Relaxed crystal structures

BeGaAlSiN4 (I-4), relaxed in r2SCAN:
{"group": "I-4", "cell": {"a": 4.257, "c": 8.434}, "sites": [["Al", "2a", 0, 0, 0], ["Ga", "2c", 0, 0.5, 0.25], ["Be", "2b", 0, 0, 0.5], ["Si", "2d", 0, 0.5, 0.75], ["N", "8g", 0.2778, 0.2395, 0.1237]]}

BeGaAlSiN4 (Pc), relaxed in r2SCAN:
{"group": "Pn", "cell": {"a": 6.019, "b": 5.204, "c": 4.88, "beta": 90.03}, "sites": [["Be", "2a", 0.125, 0.8289, 0], ["Si", "2a", 0.8753, 0.673, 0.5002], ["Al", "2a", 0.6245, 0.8391, 0.9968], ["Ga", "2a", 0.3759, 0.6621, 0.4982], ["N", "2a", 0.108, 0.8255, 0.3644], ["N", "2a", 0.8839, 0.6867, 0.8587], ["N", "2a", 0.6428, 0.8429, 0.3839], ["N", "2a", 0.3678, 0.6505, 0.8988]]}

BeGaSiN3 (Cc), relaxed in r2SCAN:
{"group": "Cc", "cell": {"a": 8.948, "b": 5.147, "c": 4.83, "beta": 90.16}, "sites": [["Ga", "4a", 0, 0.3245, 0], ["Be", "4a", 0.1636, 0.8425, 0.0048], ["Si", "4a", 0.8242, 0.8297, -0.0044], ["N", "4a", -0.0064, 0.3099, 0.4019], ["N", "4a", 0.1759, 0.8447, 0.3688], ["N", "4a", 0.8187, 0.8511, 0.362]]}

Be2GaSi2N5 (Cc), relaxed in r2SCAN:
{"group": "Cc", "cell": {"a": 14.739, "b": 5.071, "c": 4.767, "beta": 90.1}, "sites": [["Ga", "4a", 0, 0.3232, 0], ["Be", "4a", 0.1011, 0.8423, 0.0043], ["Si", "4a", 0.1968, 0.3303, -0.0044], ["Be", "4a", 0.2912, 0.8334, -0.0034], ["Si", "4a", 0.391, 0.3302, 0.9983], ["N", "4a", 0.9931, 0.3086, 0.4032], ["N", "4a", 0.1059, 0.843, 0.3686], ["N", "4a", 0.1962, 0.3435, 0.3667], ["N", "4a", 0.2954, 0.8347, 0.3769], ["N", "4a", 0.3881, 0.3462, 0.3672]]}

Be2GaSi2N5 (Cc), relaxed in LAK:
{"group": "Cc", "cell": {"a": 14.807, "b": 5.095, "c": 4.784, "beta": 90.09}, "sites": [["Ga", "4a", 0, 0.3238, 0], ["Be", "4a", 0.1018, 0.8437, 0.0057], ["Si", "4a", 0.1973, 0.3309, -0.0042], ["Be", "4a", 0.2914, 0.8331, -0.004], ["Si", "4a", 0.391, 0.3311, 0.9984], ["N", "4a", 0.9927, 0.3073, 0.4043], ["N", "4a", 0.1068, 0.8422, 0.3699], ["N", "4a", 0.1965, 0.3445, 0.3661], ["N", "4a", 0.2956, 0.8335, 0.3783], ["N", "4a", 0.3881, 0.3475, 0.366]]}

Be2GaSi2N5 (P21), relaxed in r2SCAN:
{"group": "P2_1", "cell": {"a": 5.119, "b": 4.766, "c": 7.731, "beta": 109.23}, "sites": [["Ga", "2a", 0.2321, 0, 0.791], ["Si", "2a", 0.8335, -0.0047, 0.0025], ["Be", "2a", 0.4306, -0.0068, 0.2066], ["Be", "2a", 0.0277, 0.0014, 0.3998], ["Si", "2a", 0.6396, -0.0077, 0.5915], ["N", "2a", 0.2449, 0.4028, 0.807], ["N", "2a", 0.8415, 0.3632, 0.987], ["N", "2a", 0.4057, 0.3696, 0.2024], ["N", "2a", 0.0517, 0.3662, 0.4161], ["N", "2a", 0.6302, 0.3619, 0.594]]}

Be2GaSi2N5 (P21), relaxed in r2SCAN:
{"group": "P2_1", "cell": {"a": 5.869, "b": 4.778, "c": 12.819, "beta": 96.58}, "sites": [["Ga", "2a", 0.9815, 0, 0.9303], ["Ga", "2a", 0.4841, 0.0012, 0.9294], ["Si", "2a", 0.7866, 0.0036, 0.1441], ["Be", "2a", 0.2858, 0.004, 0.1441], ["Si", "2a", 0.5844, -0.0054, 0.3379], ["Be", "2a", 0.0855, -0.0073, 0.3382], ["Si", "2a", 0.8837, -0.0062, 0.5319], ["Be", "2a", 0.3823, -0.0077, 0.532], ["Si", "2a", 0.6813, -0.0058, 0.7247], ["Be", "2a", 0.1815, -0.0047, 0.7254], ["N", "2a", 0.9831, 0.3999, 0.9219], ["N", "2a", 0.4769, 0.4015, 0.9232], ["N", "2a", 0.7874, 0.3646, 0.1472], ["N", "2a", 0.286, 0.3641, 0.1491], ["N", "2a", 0.5796, 0.3654, 0.3377], ["N", "2a", 0.089, 0.3741, 0.3392], ["N", "2a", 0.8872, 0.3645, 0.5304], ["N", "2a", 0.378, 0.374, 0.5331], ["N", "2a", 0.6766, 0.3642, 0.7245], ["N", "2a", 0.1859, 0.3746, 0.7278]]}
